Relaxed structures from a DFT study of one added water molecule (whole or as two hydroxyls) in amorphous In-Ga-Zn oxide (In:Ga:Zn = 1:2:1)

They can include metastable forms and reference structures, such as a clean host or a free molecule. Learned potentials proposed many of the starting structures, and made any amorphous part.

A periodic cell (Ga36H2In18O100Zn18), relaxed in r2SCAN:
174
Lattice="12.9681 0 0 0 12.9681 0 0 0 12.9681" pbc="T T T"
Ga 5.84 10.727 0.09
In 8.438 12.793 0.083
O 12.932 1.363 0.204
Ga 11.442 8.402 0.183
O 2.115 12.616 0.154
Ga 1.197 6.304 0.271
O 2.661 7.577 0.296
O 11.692 10.288 0.304
O 12.71 4.997 0.481
Zn 2.488 3.492 0.607
O 5.226 5.249 0.551
O 6.826 9.211 0.66
O 9.694 8.247 0.768
Ga 8.592 9.772 0.762
O 12.953 7.688 0.947
O 4.683 11.915 0.977
In 11.05 1.424 1.081
O 3.263 1.801 1.11
O 7.688 3.65 1.246
O 1.703 10.123 1.234
Ga 1.43 1.051 1.349
O 2.292 5.209 1.304
Ga 9.201 6.502 1.251
O 7.194 11.71 1.254
Zn 3.804 6.426 1.421
O 9.056 1.111 1.649
Ga 6.542 5.014 1.805
O 7.497 6.564 1.883
Ga 11.282 10.956 2.044
Ga 12.811 4.178 2.12
Ga 0.79 8.869 2.136
Zn 6.329 8.133 2.227
O 9.47 10.57 2.233
In 2.872 11.565 2.191
O 1.044 2.725 2.254
O 11.245 3.165 2.257
O 11.588 12.7 2.309
O 6.252 1.43 2.406
O 10.448 5.969 2.443
Ga 5.927 12.559 2.366
Ga 7.882 2.23 2.463
Zn 4.35 1.866 2.738
O 1.236 12.787 2.707
O 4.583 7.539 2.78
O 12.214 9.641 2.985
O 4.179 12.949 3.284
O 1.708 7.939 3.404
O 6.18 4.627 3.536
O 3.616 3.247 3.816
O 0.413 4.828 3.798
O 7.296 8.738 3.823
O 3.576 10.297 3.76
Ga 12.736 0.109 3.864
O 8.751 2.965 3.928
Ga 3.455 8.455 3.929
O 6.479 11.62 3.879
Ga 10.622 2.91 3.972
In 8.292 10.613 3.965
Ga 10.608 6.179 4.204
In 1.63 3.051 4.264
Zn 0.692 6.679 4.402
O 11.387 1.364 4.532
Ga 4.84 4.162 4.76
Ga 11.678 9.656 4.782
O 1.081 1.131 4.931
O 11.776 7.46 4.863
O 12.137 11.632 4.935
In 4.692 11.729 4.907
O 10.959 4.455 4.992
Ga 7.465 7.545 5.148
H 8.178 12.88 5.15
In 7.738 4.32 5.163
O 9.009 6.412 5.196
O 9.845 9.691 5.206
O 8.825 12.175 5.296
O 6.099 3.082 5.588
O 3.475 8.207 5.738
Zn 10.606 0.047 5.782
O 6.577 6.075 5.827
Ga 2.065 0.295 6.176
O 3.863 0.176 6.327
O 1.478 3.569 6.31
In 12.61 4.55 6.339
O 3.998 4.945 6.25
O 1.737 11.423 6.317
O 0.858 6.39 6.362
O 12.545 9.53 6.424
O 7.608 8.577 6.698
Zn 2.923 9.89 6.663
O 4.909 10.607 6.732
O 6.286 0.358 6.776
Ga 12.934 11.296 6.843
O 9.377 1.247 6.851
Ga 9.172 9.549 6.921
O 8.804 4.158 7.031
Zn 2.615 7.109 7.12
In 12.3 7.615 7.123
Ga 5.382 5.762 7.224
In 9.296 6.266 7.333
In 5.638 2.34 7.415
O 11.579 12.382 7.402
Ga 10.002 2.768 7.504
O 11.856 2.896 7.485
Zn 5.868 9.101 7.464
Ga 2.68 4.018 7.638
O 11.355 5.721 7.663
O 10.206 8.207 7.75
Ga 5.014 12.254 7.692
O 1.262 0.72 7.822
In 8.024 0.076 7.894
O 5.258 7.34 8.111
O 2.327 8.789 8.143
O 6.025 4.412 8.241
O 8.814 10.85 8.163
O 3.768 2.615 8.266
Ga 0.186 2.065 8.535
O 2.789 5.686 8.485
Zn 10.55 11.856 8.835
O 0.681 11.117 8.893
O 7.066 1.949 8.952
O 3.716 11.846 9.003
Ga 1.978 12.439 9.034
O 1.373 3.399 9.105
O 6.396 12.125 9.089
O 12.703 8.145 9.177
In 7.723 3.983 9.273
O 9.725 3.094 9.355
Zn 10.73 4.812 9.357
O 8.946 5.795 9.368
Ga 1.177 9.394 9.383
O 6 9.472 9.509
O 9.195 12.96 9.731
In 10.595 8.643 9.834
Ga 5.489 7.747 9.913
O 12.302 1.624 10.174
In 7.827 10.508 10.179
O 10.996 10.609 10.211
In 3.229 2.475 10.319
Ga 3.005 5.916 10.285
Zn 4.827 10.91 10.292
O 2.027 0.617 10.443
O 8.627 8.578 10.429
H 12.949 11.684 10.499
In 6.496 0.729 10.585
Zn 12.796 6.758 10.564
O 3.783 7.551 10.616
In 10.197 1.542 10.739
O 11.959 4.963 10.721
Zn 0.626 4.019 10.892
O 4.061 4.528 10.905
O 6.414 6.61 10.994
Zn 8.395 6.747 11.109
O 1.634 9.556 11.176
O 4.685 1.322 11.298
O 7.112 4.011 11.319
O 1.429 5.966 11.299
O 12.846 12.034 11.416
Ga 0.575 0.995 11.498
O 11.387 7.68 11.502
O 6.552 11.651 11.553
Ga 5.635 5.079 11.718
O 1.765 2.835 11.84
O 7.96 1.489 11.88
Ga 3.108 8.714 11.947
Ga 10.966 11.349 11.882
O 4.434 9.981 11.972
O 9.079 10.827 12.257
O 10.479 0.115 12.362
O 10.16 2.971 12.377
Ga 8.319 3.296 12.524
Zn 11.03 4.785 12.479
Zn 1.202 10.986 12.531
O 9.238 5.638 12.562
Zn 3.854 0.408 12.74

A periodic cell (Ga36H2In18O100Zn18), relaxed in HSE06:
174
Lattice="12.9681 0 0 0 12.9681 0 0 0 12.9681" pbc="T T T"
Ga 5.787 10.74 0.099
In 8.458 12.793 0.121
O 12.892 1.461 0.195
Ga 11.432 8.417 0.17
Ga 1.185 6.298 0.269
O 2.629 7.589 0.312
O 11.653 10.302 0.296
O 12.691 5.017 0.494
Zn 2.525 3.491 0.591
O 5.229 5.241 0.557
O 6.806 9.255 0.701
Ga 8.579 9.77 0.735
O 9.696 8.273 0.792
O 12.952 7.719 0.926
O 4.576 11.911 0.992
In 11.045 1.432 1.092
O 3.252 1.78 1.147
O 1.695 10.197 1.246
O 7.093 11.783 1.194
Ga 1.397 1.092 1.327
O 7.669 3.626 1.251
O 2.297 5.207 1.281
Ga 9.198 6.524 1.262
Zn 3.798 6.434 1.411
O 9.058 1.125 1.662
Ga 6.546 5.006 1.81
O 7.484 6.563 1.863
Ga 11.251 10.969 2.033
Ga 12.818 4.179 2.113
Ga 0.782 8.899 2.11
Zn 6.331 8.131 2.249
O 9.422 10.632 2.195
O 1.047 2.735 2.266
O 11.252 3.167 2.267
In 2.877 11.541 2.307
O 11.596 12.706 2.305
Ga 5.898 12.573 2.378
O 6.251 1.433 2.473
Ga 7.881 2.232 2.493
O 10.416 5.983 2.471
O 1.24 12.773 2.627
Zn 4.337 1.857 2.773
O 4.566 7.554 2.777
O 12.188 9.651 2.962
O 4.189 12.933 3.328
O 1.685 7.985 3.401
O 6.196 4.626 3.546
Ga 12.755 0.11 3.844
O 3.621 3.252 3.84
O 0.44 4.847 3.768
O 7.336 8.717 3.829
O 3.587 10.29 3.826
O 8.772 2.979 3.938
Ga 3.441 8.443 3.94
O 6.481 11.588 3.854
Ga 10.645 2.917 3.983
In 8.3 10.599 3.962
Ga 10.622 6.176 4.221
In 1.634 3.081 4.259
Zn 0.687 6.689 4.397
O 11.421 1.371 4.535
Ga 4.86 4.156 4.767
Ga 11.682 9.638 4.768
O 1.15 1.117 4.854
O 11.777 7.474 4.858
O 12.184 11.624 4.907
In 4.746 11.718 4.939
O 11.012 4.458 4.998
H 8.193 12.881 5.128
In 7.747 4.302 5.187
O 9.042 6.417 5.235
Ga 7.503 7.541 5.166
O 9.855 9.705 5.212
O 8.851 12.185 5.227
O 6.112 3.079 5.602
O 3.459 8.188 5.74
Zn 10.611 0.049 5.768
O 6.614 6.067 5.834
Ga 2.086 0.285 6.137
O 3.878 0.141 6.331
O 1.486 3.591 6.295
O 4.031 4.94 6.256
O 1.748 11.418 6.314
In 12.62 4.546 6.388
O 0.837 6.396 6.364
O 12.55 9.522 6.405
O 7.609 8.607 6.685
Zn 2.929 9.879 6.664
O 4.928 10.598 6.745
O 6.297 0.368 6.813
Ga 12.938 11.293 6.799
O 9.38 1.243 6.85
Ga 9.18 9.554 6.927
O 8.85 4.143 7.017
Zn 2.596 7.109 7.135
In 12.295 7.624 7.125
Ga 5.415 5.744 7.224
In 9.326 6.236 7.347
In 5.658 2.347 7.43
O 11.568 12.338 7.368
Ga 10.029 2.75 7.513
O 11.88 2.89 7.527
Zn 5.874 9.08 7.475
Ga 2.691 4.019 7.631
O 11.373 5.725 7.686
Ga 5.042 12.238 7.709
O 1.244 0.707 7.753
O 10.201 8.198 7.754
In 8.039 0.124 7.942
O 5.276 7.312 8.116
O 6.085 4.399 8.227
O 2.327 8.792 8.153
O 8.818 10.849 8.174
O 3.791 2.632 8.256
O 2.796 5.679 8.484
Ga 0.231 2.042 8.573
Zn 10.552 11.848 8.825
O 0.693 11.118 8.883
O 7.047 1.938 8.995
O 3.739 11.849 9.009
Ga 1.991 12.436 8.966
O 1.392 3.409 9.096
O 6.458 12.114 9.084
O 12.7 8.141 9.173
In 7.741 3.958 9.304
O 9.731 3.08 9.356
Zn 10.735 4.793 9.371
O 8.946 5.774 9.364
Ga 1.164 9.396 9.379
O 5.967 9.447 9.514
O 9.27 0.057 9.719
In 10.587 8.651 9.828
Ga 5.473 7.719 9.915
O 12.369 1.637 10.222
In 7.778 10.48 10.157
O 10.978 10.603 10.209
O 1.997 0.692 10.291
In 3.238 2.474 10.296
Ga 2.992 5.893 10.286
Zn 4.789 10.871 10.318
O 8.625 8.587 10.427
H 12.929 11.68 10.472
In 6.456 0.685 10.602
Zn 12.78 6.742 10.566
O 3.775 7.524 10.628
In 10.303 1.551 10.739
O 11.96 4.94 10.739
Zn 0.615 3.964 10.906
O 4.078 4.527 10.895
O 6.41 6.603 10.998
Zn 8.393 6.745 11.106
O 1.629 9.554 11.171
O 4.655 1.299 11.289
O 7.122 4.01 11.335
O 1.423 5.961 11.3
O 12.816 12.018 11.386
O 11.386 7.707 11.488
O 6.458 11.589 11.511
Ga 0.686 0.906 11.57
Ga 5.639 5.074 11.725
O 1.82 2.831 11.842
O 7.856 1.428 11.939
Ga 3.083 8.688 11.94
Ga 10.943 11.357 11.867
O 4.39 9.958 12.002
O 9.038 10.85 12.246
O 10.47 0.117 12.376
O 10.101 2.955 12.361
Ga 8.258 3.19 12.534
Zn 11.002 4.773 12.486
Zn 1.208 11.002 12.512
O 9.269 5.706 12.571
Zn 3.818 0.423 12.759
O 1.952 12.803 12.865

A periodic cell (Ga36H2In18O100Zn18), relaxed in r2SCAN:
174
Lattice="12.9681 0 0 0 12.9681 0 0 0 12.9681" pbc="T T T"
In 8.478 12.868 0.008
O 0.045 1.46 0.098
Ga 5.796 10.728 0.087
O 2.668 7.555 0.227
Ga 11.37 8.413 0.182
Ga 1.178 6.322 0.251
O 2.238 12.621 0.277
O 11.62 10.27 0.404
O 12.707 4.997 0.464
O 5.118 5.155 0.5
O 6.827 9.267 0.646
Zn 2.643 3.606 0.678
O 9.634 8.282 0.834
Ga 8.584 9.881 0.793
O 12.927 7.702 0.903
In 11.109 1.452 0.972
O 3.361 1.866 1.089
O 7.642 3.669 1.143
O 7.235 11.756 1.139
O 4.718 11.893 1.067
Ga 9.103 6.52 1.153
Ga 1.503 1.115 1.279
O 2.232 5.29 1.401
Zn 3.787 6.464 1.393
O 1.755 10.165 1.438
O 9.111 1.154 1.572
Ga 6.477 5.006 1.731
O 7.39 6.579 1.735
Ga 12.87 4.145 2.085
Ga 0.762 8.851 2.126
O 1.115 2.736 2.229
O 11.306 3.122 2.229
Zn 6.353 8.184 2.21
Ga 11.253 10.969 2.154
O 11.682 12.713 2.159
O 6.29 1.454 2.303
O 10.314 5.815 2.284
O 9.43 10.644 2.324
Ga 6.023 12.58 2.335
Ga 7.908 2.264 2.354
In 2.914 11.642 2.366
Zn 4.423 1.921 2.722
O 4.582 7.62 2.685
O 1.301 12.944 2.747
O 12.178 9.566 2.964
O 4.289 0.056 3.342
O 1.728 7.926 3.369
O 6.159 4.693 3.488
Ga 12.706 0.185 3.79
O 8.716 3.015 3.831
O 3.616 3.281 3.788
O 0.4 4.744 3.82
Ga 3.476 8.516 3.836
O 7.244 8.784 3.834
Ga 10.577 2.841 3.903
O 6.659 11.772 3.885
Ga 10.526 5.988 4.038
O 3.63 10.382 3.963
In 8.331 10.614 4.147
In 1.652 2.997 4.27
Zn 0.719 6.61 4.291
O 11.271 1.286 4.467
O 11.779 7.198 4.594
Ga 11.539 9.05 4.613
Ga 4.801 4.279 4.698
O 11.997 11.706 4.759
O 10.912 4.364 4.943
O 0.967 1.17 5.017
In 4.944 12.022 5.027
In 7.703 4.333 5.109
O 9.014 6.369 5.089
O 9.807 9.352 5.074
Ga 7.546 7.607 5.152
O 6.006 3.163 5.569
O 3.485 8.168 5.639
Zn 10.593 12.888 5.802
O 6.676 6.123 5.855
O 4.012 5.207 6.103
O 12.593 9.325 6.12
O 1.643 11.376 6.149
O 8.784 11.487 6.145
Ga 1.95 0.252 6.218
Zn 2.999 9.962 6.231
O 1.506 3.635 6.304
In 12.587 4.538 6.254
O 0.811 6.413 6.279
O 3.739 0.188 6.438
Ga 12.809 11.139 6.371
O 9.378 1.237 6.649
Zn 2.723 6.727 6.641
O 6.145 0.348 6.665
O 7.63 8.651 6.701
O 4.901 10.648 6.721
Ga 9.18 9.715 6.87
O 8.793 4.151 6.959
Ga 5.429 5.815 7.18
In 9.368 6.256 7.231
In 12.415 7.633 7.303
In 5.513 2.357 7.368
Ga 9.987 2.739 7.388
O 11.841 2.842 7.395
Zn 5.886 9.135 7.433
O 11.605 12.08 7.36
In 8.019 0.006 7.612
O 11.417 5.694 7.648
O 10.261 8.161 7.613
Ga 2.463 3.942 7.832
Ga 4.989 12.241 7.758
O 1.22 0.686 7.886
O 2.356 9.011 8.005
O 5.207 7.38 8.078
O 5.954 4.424 8.194
O 3.693 2.641 8.346
O 2.639 5.709 8.405
H 1.839 9.809 8.412
Ga 0.088 2.011 8.54
H 2.912 8.637 8.711
O 9.151 10.331 8.652
O 7.023 1.944 8.804
O 1.032 10.942 8.875
Zn 10.586 11.748 8.874
O 6.556 12.087 8.947
In 7.702 3.978 9.137
O 3.779 12.004 9.137
Ga 1.984 12.478 9.137
O 9.704 3.096 9.241
O 1.211 3.37 9.162
Zn 10.719 4.804 9.334
O 8.924 5.806 9.284
O 12.616 8.317 9.273
O 5.886 9.506 9.495
O 9.228 12.962 9.496
In 10.306 8.648 9.733
Ga 5.401 7.775 9.887
O 12.179 1.459 10.101
Ga 2.903 5.998 10.203
Ga 0.168 10.023 10.164
In 7.719 10.44 10.226
O 11.291 10.464 10.296
In 6.524 0.709 10.446
In 3.224 2.486 10.431
O 3.582 7.733 10.383
Zn 4.739 10.913 10.374
O 1.95 0.68 10.536
In 10.085 1.537 10.632
Zn 12.695 6.858 10.6
O 8.471 8.512 10.635
O 11.932 4.998 10.715
O 4.034 4.647 10.756
Zn 0.603 4.064 11.008
O 6.271 6.663 11.015
Zn 8.275 6.657 11.065
O 7.086 4.061 11.209
O 4.739 1.296 11.277
O 1.364 6.064 11.266
Ga 0.347 0.716 11.429
O 11.232 7.743 11.478
O 1.349 9.528 11.477
O 6.417 11.628 11.479
O 12.896 11.879 11.554
O 8 1.516 11.723
Ga 5.568 5.073 11.657
O 1.938 3.125 11.911
Ga 2.968 8.746 11.896
O 4.322 9.979 12.011
Ga 11.066 11.368 11.951
O 9.117 10.876 12.219
O 10.513 0.158 12.262
O 10.159 2.99 12.294
Ga 8.348 3.445 12.424
Zn 11.022 4.796 12.476
O 9.158 5.566 12.497
Zn 3.942 0.424 12.778
Zn 1.192 11.055 12.796

A periodic cell (Ga36H2In18O100Zn18), relaxed in HSE06:
174
Lattice="12.9681 0 0 0 12.9681 0 0 0 12.9681" pbc="T T T"
In 8.495 12.861 0.018
O 0.05 1.459 0.09
Ga 5.804 10.724 0.074
Ga 1.174 6.329 0.248
O 2.667 7.555 0.205
Ga 11.368 8.434 0.188
O 2.244 12.624 0.275
O 11.615 10.288 0.423
O 12.701 5.008 0.466
O 5.143 5.177 0.5
Zn 2.637 3.605 0.658
O 6.831 9.286 0.678
Ga 8.587 9.895 0.815
O 12.924 7.714 0.902
O 9.646 8.305 0.864
In 11.117 1.451 0.966
O 3.364 1.871 1.09
O 7.63 3.65 1.138
O 7.234 11.775 1.133
O 4.726 11.886 1.05
Ga 9.105 6.544 1.166
Ga 1.508 1.117 1.273
O 2.236 5.292 1.378
Zn 3.788 6.474 1.377
O 1.739 10.168 1.443
O 9.114 1.183 1.547
Ga 6.494 5.006 1.733
O 7.394 6.581 1.758
Ga 12.884 4.143 2.072
Ga 0.742 8.862 2.133
O 1.123 2.734 2.226
O 11.32 3.119 2.214
Zn 6.347 8.182 2.233
Ga 11.236 10.983 2.171
O 11.665 12.727 2.164
O 6.3 1.442 2.344
O 10.284 5.813 2.309
In 2.906 11.643 2.331
Ga 6.021 12.572 2.336
Ga 7.909 2.263 2.368
O 9.416 10.661 2.355
Zn 4.417 1.904 2.733
O 4.565 7.624 2.691
O 1.292 12.937 2.727
O 12.163 9.581 2.977
O 4.279 0.029 3.314
O 1.706 7.929 3.364
O 6.166 4.656 3.48
Ga 12.713 0.199 3.779
O 8.73 3.025 3.831
O 3.618 3.255 3.82
O 0.418 4.739 3.799
Ga 3.449 8.512 3.834
Ga 10.592 2.86 3.889
O 7.248 8.777 3.855
O 3.615 10.374 3.924
O 6.625 11.743 3.889
Ga 10.523 5.984 4.051
In 8.308 10.61 4.168
In 1.651 3.007 4.269
Zn 0.703 6.604 4.291
O 11.302 1.319 4.464
O 11.772 7.199 4.578
Ga 11.515 9.035 4.61
Ga 4.81 4.269 4.698
O 11.992 11.733 4.747
O 10.944 4.367 4.939
O 1 1.167 4.995
In 4.874 11.928 4.974
In 7.704 4.321 5.117
O 9.032 6.371 5.123
O 9.796 9.361 5.087
Ga 7.566 7.598 5.162
O 6.011 3.185 5.602
O 3.434 8.17 5.634
O 6.679 6.113 5.826
Zn 10.63 12.938 5.806
O 4.028 5.22 6.087
O 12.555 9.321 6.119
O 1.62 11.356 6.149
Ga 1.949 0.226 6.202
O 8.734 11.466 6.157
O 1.499 3.653 6.3
In 12.583 4.536 6.279
O 0.787 6.418 6.286
Zn 2.974 9.939 6.285
Ga 12.788 11.131 6.342
O 3.736 0.111 6.382
Zn 2.714 6.696 6.632
O 6.131 0.403 6.72
O 9.373 1.233 6.65
O 7.633 8.632 6.712
O 4.902 10.634 6.712
O 8.809 4.151 6.949
Ga 9.167 9.709 6.878
Ga 5.447 5.808 7.162
In 9.384 6.245 7.246
In 12.404 7.64 7.312
O 11.611 12.081 7.349
In 5.538 2.389 7.404
Ga 9.979 2.735 7.392
O 11.834 2.831 7.397
Zn 5.888 9.123 7.427
In 8.011 0.002 7.596
O 10.257 8.151 7.633
O 11.421 5.694 7.657
Ga 4.991 12.244 7.723
Ga 2.447 3.925 7.841
O 1.239 0.686 7.872
O 2.359 9.024 8.049
O 5.21 7.364 8.064
O 5.985 4.439 8.197
O 3.701 2.651 8.355
O 2.64 5.686 8.409
Ga 0.086 1.993 8.533
H 1.85 9.822 8.458
H 2.903 8.625 8.745
O 9.163 10.333 8.654
O 7.019 1.968 8.85
O 1.06 10.951 8.906
Zn 10.588 11.759 8.867
O 6.57 12.072 8.939
O 1.189 3.36 9.149
O 3.799 12.021 9.12
Ga 2.004 12.489 9.131
O 9.704 3.094 9.238
In 7.708 3.984 9.165
Zn 10.717 4.799 9.344
O 8.921 5.795 9.28
O 12.615 8.329 9.267
O 9.238 0.02 9.468
O 5.888 9.485 9.481
In 10.317 8.677 9.737
Ga 5.4 7.757 9.868
O 12.179 1.44 10.091
Ga 2.907 5.987 10.203
Ga 0.168 10.033 10.169
In 7.707 10.424 10.195
O 11.297 10.486 10.296
In 6.521 0.684 10.433
In 3.241 2.477 10.434
O 3.587 7.721 10.374
Zn 4.753 10.904 10.35
O 1.947 0.69 10.524
In 10.092 1.534 10.619
Zn 12.69 6.871 10.607
O 8.487 8.532 10.628
O 11.926 5.013 10.724
O 4.047 4.651 10.764
Zn 0.607 4.079 10.988
O 6.28 6.661 10.996
Zn 8.288 6.675 11.071
O 7.096 4.064 11.226
O 4.744 1.277 11.262
O 1.365 6.069 11.258
Ga 0.349 0.711 11.424
O 11.251 7.801 11.474
O 1.359 9.532 11.468
O 6.436 11.601 11.462
O 12.895 11.881 11.565
O 7.976 1.48 11.731
Ga 5.581 5.083 11.661
O 1.95 3.134 11.885
Ga 2.974 8.745 11.881
O 4.328 9.975 11.992
Ga 11.069 11.374 11.963
O 10.515 0.17 12.254
O 10.126 2.991 12.265
O 9.135 10.889 12.253
Ga 8.305 3.341 12.425
Zn 10.997 4.802 12.479
O 9.184 5.636 12.509
Zn 3.956 0.431 12.79
Zn 1.201 11.054 12.791
